Relaxed surfaces of Ni20N4Cs (P4/mmm)

Miller indices refer to the conventional cell with roughly a = 5.0 Å, c = 13.3 Å. A slab's termination, or an adsorbate's site, needn't be the most stable one. Unless it was free, the lattice is the bulk crystal's, which may come from another functional.

A (001) slab with H added as an adsorbate (2 Cs, 1 H, 8 N and 40 Ni atoms, net moment 17.2 μB), relaxed in r2SCAN with the first 37 atoms held:
51
Lattice="6.9863 0 0 0 6.9863 0 0 0 29.7688" pbc="T T F"
Cs 0 0 7.271
N 1.733 1.733 9.547
N 5.253 1.733 9.547
N 1.733 5.253 9.547
N 5.253 5.253 9.547
Ni 3.493 1.751 10.047
Ni 1.751 3.493 10.047
Ni 5.235 3.493 10.047
Ni 3.493 5.235 10.047
Ni 1.764 0 10.132
Ni 5.222 0 10.132
Ni 0 1.764 10.132
Ni 0 5.222 10.132
Ni 0 0 11.947
Ni 3.493 0 11.948
Ni 1.758 1.758 11.911
Ni 5.229 1.758 11.911
Ni 0 3.493 11.948
Ni 3.493 3.493 11.928
Ni 1.758 5.229 11.911
Ni 5.229 5.229 11.911
Ni 1.745 0 13.631
Ni 5.242 0 13.631
Ni 0 1.745 13.631
Ni 3.493 1.748 13.638
Ni 1.748 3.493 13.638
Ni 5.238 3.493 13.638
Ni 0 5.242 13.631
Ni 3.493 5.238 13.638
Ni 0 0 15.341
Ni 3.493 0 15.321
Ni 0 3.493 15.321
Ni 3.493 3.493 15.322
Ni 1.736 1.736 15.357
Ni 5.251 1.736 15.357
Ni 1.736 5.251 15.357
Ni 5.251 5.251 15.357
Ni 1.731 3.541 17.122
Ni 3.445 5.267 17.124
Ni 5.257 0.027 17.225
Ni 3.533 1.724 17.202
Ni 6.959 1.744 17.226
Ni 5.249 3.453 17.202
Ni 0.048 5.24 17.226
Ni 1.732 6.938 17.226
N 1.755 1.753 17.362
N 5.233 5.232 17.362
N 1.764 5.222 17.908
N 5.242 1.745 18.051
H 5.307 1.68 19.068
Cs 3.198 3.775 20.036

A (001) slab with H added as an adsorbate (2 Cs, 1 H, 8 N and 40 Ni atoms, net moment 16.3 μB), relaxed in r2SCAN with the first 37 atoms held:
51
Lattice="6.9863 0 0 0 6.9863 0 0 0 29.7688" pbc="T T F"
Cs 0 0 7.271
N 1.733 1.733 9.547
N 5.253 1.733 9.547
N 1.733 5.253 9.547
N 5.253 5.253 9.547
Ni 3.493 1.751 10.047
Ni 1.751 3.493 10.047
Ni 5.235 3.493 10.047
Ni 3.493 5.235 10.047
Ni 1.764 0 10.132
Ni 5.222 0 10.132
Ni 0 1.764 10.132
Ni 0 5.222 10.132
Ni 0 0 11.947
Ni 3.493 0 11.948
Ni 1.758 1.758 11.911
Ni 5.229 1.758 11.911
Ni 0 3.493 11.948
Ni 3.493 3.493 11.928
Ni 1.758 5.229 11.911
Ni 5.229 5.229 11.911
Ni 1.745 0 13.631
Ni 5.242 0 13.631
Ni 0 1.745 13.631
Ni 3.493 1.748 13.638
Ni 1.748 3.493 13.638
Ni 5.238 3.493 13.638
Ni 0 5.242 13.631
Ni 3.493 5.238 13.638
Ni 0 0 15.341
Ni 3.493 0 15.321
Ni 0 3.493 15.321
Ni 3.493 3.493 15.322
Ni 1.736 1.736 15.357
Ni 5.251 1.736 15.357
Ni 1.736 5.251 15.357
Ni 5.251 5.251 15.357
Ni 3.493 1.724 17.128
Ni 1.724 3.493 17.128
Ni 5.263 3.493 17.128
Ni 3.493 5.263 17.128
H 0 0 17.183
Ni 1.755 0 17.263
Ni 5.232 0 17.263
Ni 0 1.755 17.263
Ni 0 5.232 17.263
N 1.784 1.784 17.733
N 5.202 1.784 17.733
N 1.784 5.202 17.733
N 5.202 5.202 17.733
Cs 3.493 3.493 19.999

A (001) slab (2 Cs, 8 N and 40 Ni atoms, net moment 17 μB), relaxed in r2SCAN with the first 37 atoms held:
50
Lattice="6.9863 0 0 0 6.9863 0 0 0 29.7688" pbc="T T F"
Cs 0 0 7.271
N 1.733 1.733 9.547
N 5.253 1.733 9.547
N 1.733 5.253 9.547
N 5.253 5.253 9.547
Ni 3.493 1.751 10.047
Ni 1.751 3.493 10.047
Ni 5.235 3.493 10.047
Ni 3.493 5.235 10.047
Ni 1.764 0 10.132
Ni 5.222 0 10.132
Ni 0 1.764 10.132
Ni 0 5.222 10.132
Ni 0 0 11.947
Ni 3.493 0 11.948
Ni 1.758 1.758 11.911
Ni 5.229 1.758 11.911
Ni 0 3.493 11.948
Ni 3.493 3.493 11.928
Ni 1.758 5.229 11.911
Ni 5.229 5.229 11.911
Ni 1.745 0 13.631
Ni 5.242 0 13.631
Ni 0 1.745 13.631
Ni 3.493 1.748 13.638
Ni 1.748 3.493 13.638
Ni 5.238 3.493 13.638
Ni 0 5.242 13.631
Ni 3.493 5.238 13.638
Ni 0 0 15.341
Ni 3.493 0 15.321
Ni 0 3.493 15.321
Ni 3.493 3.493 15.322
Ni 1.736 1.736 15.357
Ni 5.251 1.736 15.357
Ni 1.736 5.251 15.357
Ni 5.251 5.251 15.357
Ni 3.498 1.728 17.133
Ni 1.728 3.498 17.134
Ni 5.258 3.488 17.133
Ni 3.488 5.258 17.134
Ni 5.245 0.005 17.219
Ni 6.982 1.741 17.219
Ni 0.005 5.245 17.22
Ni 1.741 6.981 17.219
N 1.76 1.76 17.693
N 5.226 1.761 17.74
N 1.761 5.226 17.741
N 5.227 5.227 17.693
Cs 3.495 3.493 19.993
